Relaxed crystal structures

BaPrAuS3 (Cmcm), relaxed in r2SCAN+rVV10:
{"group": "Cmcm", "cell": {"a": 4.168, "b": 13.706, "c": 10.577}, "sites": [["Ba", "4c", 0, 0.2529, 0.25], ["Pr", "4a", 0, 0, 0], ["Au", "4c", 0, 0.534, 0.25], ["S", "4c", 0, 0.9205, 0.25], ["S", "8f", 0, 0.3595, 0.5588]]}

PrAs (Fm-3m), relaxed in r2SCAN+rVV10:
{"group": "Fm-3m", "cell": {"a": 6.068}, "sites": [["Pr", "4a", 0, 0, 0], ["As", "4b", 0.5, 0.5, 0.5]]}

Ba2PrAsS2 (I4/mmm), relaxed in r2SCAN+rVV10:
{"group": "I4/mmm", "cell": {"a": 4.419, "c": 18.945}, "sites": [["Pr", "2a", 0, 0, 0], ["As", "2b", 0, 0, 0.5], ["S", "4e", 0, 0, 0.1584], ["Ba", "4e", 0, 0, 0.3324]]}

NaPrS2 (P4/mmm), relaxed in r2SCAN+rVV10:
{"group": "P4/mmm", "cell": {"a": 4.124, "c": 5.616}, "sites": [["Pr", "1a", 0, 0, 0], ["Na", "1d", 0.5, 0.5, 0.5], ["S", "1c", 0.5, 0.5, 0], ["S", "1b", 0, 0, 0.5]]}

NaPrSeS (P4/mmm), relaxed in r2SCAN+rVV10:
{"group": "P4/mmm", "cell": {"a": 4.252, "c": 5.647}, "sites": [["Pr", "1a", 0, 0, 0], ["Na", "1d", 0.5, 0.5, 0.5], ["Se", "1c", 0.5, 0.5, 0], ["S", "1b", 0, 0, 0.5]]}

KBaPrTeS2 (Cmcm), relaxed in r2SCAN+rVV10:
{"group": "Cmcm", "cell": {"a": 6.378, "b": 18.796, "c": 6.409}, "sites": [["Pr", "4c", 0, 0.2498, 0.25], ["S", "4c", 0, 0.3974, 0.25], ["K", "4c", 0, 0.5697, 0.25], ["Te", "4c", 0, 0.7464, 0.25], ["Ba", "4c", 0, 0.9259, 0.25], ["S", "4c", 0, 0.0951, 0.25]]}

K2Pr3CuIn2SeS6 (P3m1), relaxed in r2SCAN+rVV10:
{"group": "P3m1", "cell": {"a": 4.161, "c": 26.947}, "sites": [["Cu", "1b", "1/3", "2/3", 0], ["Se", "1c", "2/3", "1/3", 0.0002], ["K", "1a", 0, 0, 0.0883], ["S", "1b", "1/3", "2/3", 0.1662], ["Pr", "1c", "2/3", "1/3", 0.2246], ["S", "1a", 0, 0, 0.2829], ["In", "1b", "1/3", "2/3", 0.3621], ["S", "1c", "2/3", "1/3", 0.4411], ["Pr", "1a", 0, 0, 0.4995], ["S", "1b", "1/3", "2/3", 0.5578], ["In", "1c", "2/3", "1/3", 0.637], ["S", "1a", 0, 0, 0.716], ["Pr", "1b", "1/3", "2/3", 0.7744], ["S", "1c", "2/3", "1/3", 0.8327], ["K", "1a", 0, 0, 0.9113]]}

K3BaPr4CuSeS8 (Pmm2), relaxed in r2SCAN+rVV10:
{"group": "Pmm2", "cell": {"a": 4.204, "b": 34.065, "c": 7.221}, "sites": [["Cu", "1a", 0, 0, 0.3442], ["Cu", "1c", 0.5, 0, 0.8445], ["Se", "1a", 0, 0, 0.6789], ["Se", "1c", 0.5, 0, 0.1784], ["K", "2g", 0, 0.0695, 0.0105], ["K", "2h", 0.5, 0.0692, 0.5131], ["S", "2g", 0, 0.1302, 0.3535], ["S", "2h", 0.5, 0.1318, 0.8382], ["Pr", "2g", 0, 0.1788, 0.6833], ["Pr", "2h", 0.5, 0.1746, 0.1779], ["S", "2g", 0, 0.2203, 0.0228], ["S", "2h", 0.5, 0.2243, 0.503], ["Ba", "2g", 0, 0.2843, 0.3334], ["S", "2g", 0, 0.3482, 0.6446], ["S", "2h", 0.5, 0.3443, 0.1637], ["Pr", "2g", 0, 0.3898, -0.0162], ["Pr", "2h", 0.5, 0.3939, 0.4891], ["S", "2g", 0, 0.4383, 0.3138], ["S", "2h", 0.5, 0.4369, 0.8283], ["K", "1b", 0, 0.5, 0.6575], ["K", "1d", 0.5, 0.5, 0.1532]]}

K4Pr2Se3S4 (P2), relaxed in r2SCAN+rVV10:
{"group": "P2", "cell": {"a": 7.324, "b": 4.211, "c": 12.361, "beta": 101.42}, "sites": [["Se", "1a", 0, 0.49, 0], ["Se", "2e", 0.2686, 0.8224, 0.0022], ["K", "2e", 0.0673, -0.0456, 0.2101], ["K", "2e", 0.5604, 0.3881, 0.1842], ["S", "2e", 0.7891, -0.0731, 0.3723], ["S", "2e", 0.2918, 0.437, 0.3727], ["Pr", "1b", 0, 0.4302, 0.5], ["Pr", "1d", 0.5, -0.0657, 0.5]]}

K8Pr6Se3S12 (P2), relaxed in r2SCAN+rVV10:
{"group": "P2", "cell": {"a": 7.302, "b": 4.208, "c": 26.694, "beta": 90}, "sites": [["Se", "1a", 0, 0.49, 0], ["Se", "2e", 0.2688, 0.8223, 0.0009], ["K", "2e", 0.9975, 0.953, 0.0954], ["K", "2e", 0.4986, 0.3866, 0.0836], ["S", "2e", 0.6641, 0.9267, 0.1689], ["S", "2e", 0.1677, 0.4352, 0.1694], ["Pr", "2e", 0.3336, 0.9321, 0.2272], ["Pr", "2e", 0.8317, 0.4302, 0.2271], ["S", "2e", -0.0009, 0.9302, 0.285], ["S", "2e", 0.5, 0.432, 0.2853], ["K", "2e", 0.6666, 0.9314, 0.3636], ["K", "2e", 0.1661, 0.4309, 0.3635], ["S", "2e", 0.3331, 0.9311, 0.442], ["S", "2e", 0.8332, 0.4312, 0.442], ["Pr", "1b", 0, 0.9312, 0.5], ["Pr", "1d", 0.5, 0.4312, 0.5]]}

K4Pr2TeSe2S4 (P2), relaxed in r2SCAN:
{"group": "P2", "cell": {"a": 7.442, "b": 4.24, "c": 12.578, "beta": 101.32}, "sites": [["Te", "1a", 0, 0.465, 0], ["Se", "2e", 0.2716, 0.8631, 0.0033], ["K", "2e", 0.0703, 0.944, 0.2185], ["K", "2e", 0.5613, 0.4093, 0.183], ["S", "2e", 0.7896, 0.9327, 0.3753], ["S", "2e", 0.2927, 0.4363, 0.3764], ["Pr", "1b", 0, 0.4341, 0.5], ["Pr", "1d", 0.5, 0.9351, 0.5]]}

K4Pr2Se2S5 (P2), relaxed in r2SCAN:
{"group": "P2", "cell": {"a": 7.332, "b": 4.249, "c": 12.403, "beta": 101.48}, "sites": [["S", "1a", 0, 0.51, 0], ["Se", "2e", 0.2604, 0.7998, 0.0016], ["K", "2e", 0.0663, 0.9708, 0.2058], ["K", "2e", 0.5606, 0.3926, 0.1864], ["S", "2e", 0.79, 0.9368, 0.373], ["S", "2e", 0.2919, 0.447, 0.3732], ["Pr", "1b", 0, 0.4406, 0.5], ["Pr", "1d", 0.5, 0.9434, 0.5]]}

K12Pr10Se3S20 (P2), relaxed in r2SCAN+rVV10:
{"group": "P2", "cell": {"a": 7.296, "b": 4.208, "c": 41.559, "beta": 96.72}, "sites": [["Se", "1a", 0, 0.49, 0], ["Se", "2e", 0.269, 0.8233, 0.0006], ["K", "2e", 0.0387, 0.9536, 0.0617], ["K", "2e", 0.5346, 0.388, 0.0541], ["S", "2e", 0.7369, 0.9273, 0.1092], ["S", "2e", 0.2408, 0.4356, 0.1096], ["Pr", "2e", 0.4314, 0.9326, 0.147], ["Pr", "2e", 0.9296, 0.4307, 0.1469], ["S", "2e", 0.1218, 0.9307, 0.1844], ["S", "2e", 0.6229, 0.4325, 0.1846], ["K", "2e", 0.8232, 0.9319, 0.2353], ["K", "2e", 0.3226, 0.4313, 0.2352], ["S", "2e", 0.5234, 0.9315, 0.2859], ["S", "2e", 0.0236, 0.4316, 0.286], ["Pr", "2e", 0.2153, 0.9316, 0.3235], ["Pr", "2e", 0.7153, 0.4316, 0.3235], ["S", "2e", 0.907, 0.9316, 0.361], ["S", "2e", 0.4071, 0.4316, 0.361], ["K", "2e", 0.6077, 0.9316, 0.4117], ["K", "2e", 0.1076, 0.4316, 0.4117], ["S", "2e", 0.3082, 0.9316, 0.4625], ["S", "2e", 0.8082, 0.4316, 0.4625], ["Pr", "1b", 0, 0.9316, 0.5], ["Pr", "1d", 0.5, 0.4316, 0.5]]}

Cs4Pr2Se3S4 (P2), relaxed in r2SCAN:
{"group": "P2", "cell": {"a": 7.489, "b": 4.323, "c": 13.81, "beta": 100.31}, "sites": [["Se", "1a", 0, 0.49, 0], ["Se", "2e", 0.2613, 0.8098, -0.0006], ["Cs", "2e", 0.0715, 0.9373, 0.2156], ["Cs", "2e", 0.5617, 0.3595, 0.1877], ["S", "2e", 0.7952, 0.9071, 0.3887], ["S", "2e", 0.2984, 0.4184, 0.3896], ["Pr", "1b", 0, 0.4118, 0.5], ["Pr", "1d", 0.5, 0.9148, 0.5]]}

K18Pr16Se3S32 (P2), relaxed in r2SCAN+rVV10:
{"group": "P2", "cell": {"a": 7.293, "b": 4.207, "c": 63.33, "beta": 94.4}, "sites": [["Se", "1a", 0, 0.4904, 0], ["Se", "2e", 0.2692, 0.8233, 0.0004], ["K", "2e", 0.0246, 0.9538, 0.0403], ["K", "2e", 0.5222, 0.3881, 0.0354], ["S", "2e", 0.7117, 0.9273, 0.0714], ["S", "2e", 0.2155, 0.4358, 0.0716], ["Pr", "2e", 0.3975, 0.9327, 0.0961], ["Pr", "2e", 0.8957, 0.4308, 0.096], ["S", "2e", 0.0793, 0.9308, 0.1205], ["S", "2e", 0.5803, 0.4326, 0.1207], ["K", "2e", 0.7689, 0.932, 0.1538], ["K", "2e", 0.2683, 0.4314, 0.1537], ["S", "2e", 0.4574, 0.9316, 0.1869], ["S", "2e", 0.9575, 0.4317, 0.1869], ["Pr", "2e", 0.1406, 0.9317, 0.2115], ["Pr", "2e", 0.6405, 0.4316, 0.2115], ["S", "2e", 0.8236, 0.9316, 0.236], ["S", "2e", 0.3237, 0.4317, 0.236], ["K", "2e", 0.5125, 0.9316, 0.2692], ["K", "2e", 0.0124, 0.4316, 0.2692], ["S", "2e", 0.2013, 0.9316, 0.3023], ["S", "2e", 0.7013, 0.4316, 0.3023], ["Pr", "2e", 0.8844, 0.9316, 0.3269], ["Pr", "2e", 0.3844, 0.4316, 0.3269], ["S", "2e", 0.5674, 0.9316, 0.3514], ["S", "2e", 0.0674, 0.4316, 0.3514], ["K", "2e", 0.2562, 0.9316, 0.3846], ["K", "2e", 0.7562, 0.4316, 0.3846], ["S", "2e", 0.945, 0.9316, 0.4178], ["S", "2e", 0.445, 0.4316, 0.4178], ["Pr", "2e", 0.6281, 0.9316, 0.4423], ["Pr", "2e", 0.1281, 0.4316, 0.4423], ["S", "2e", 0.3112, 0.9316, 0.4668], ["S", "2e", 0.8112, 0.4316, 0.4668], ["K", "1b", 0, 0.9316, 0.5], ["K", "1d", 0.5, 0.4316, 0.5]]}
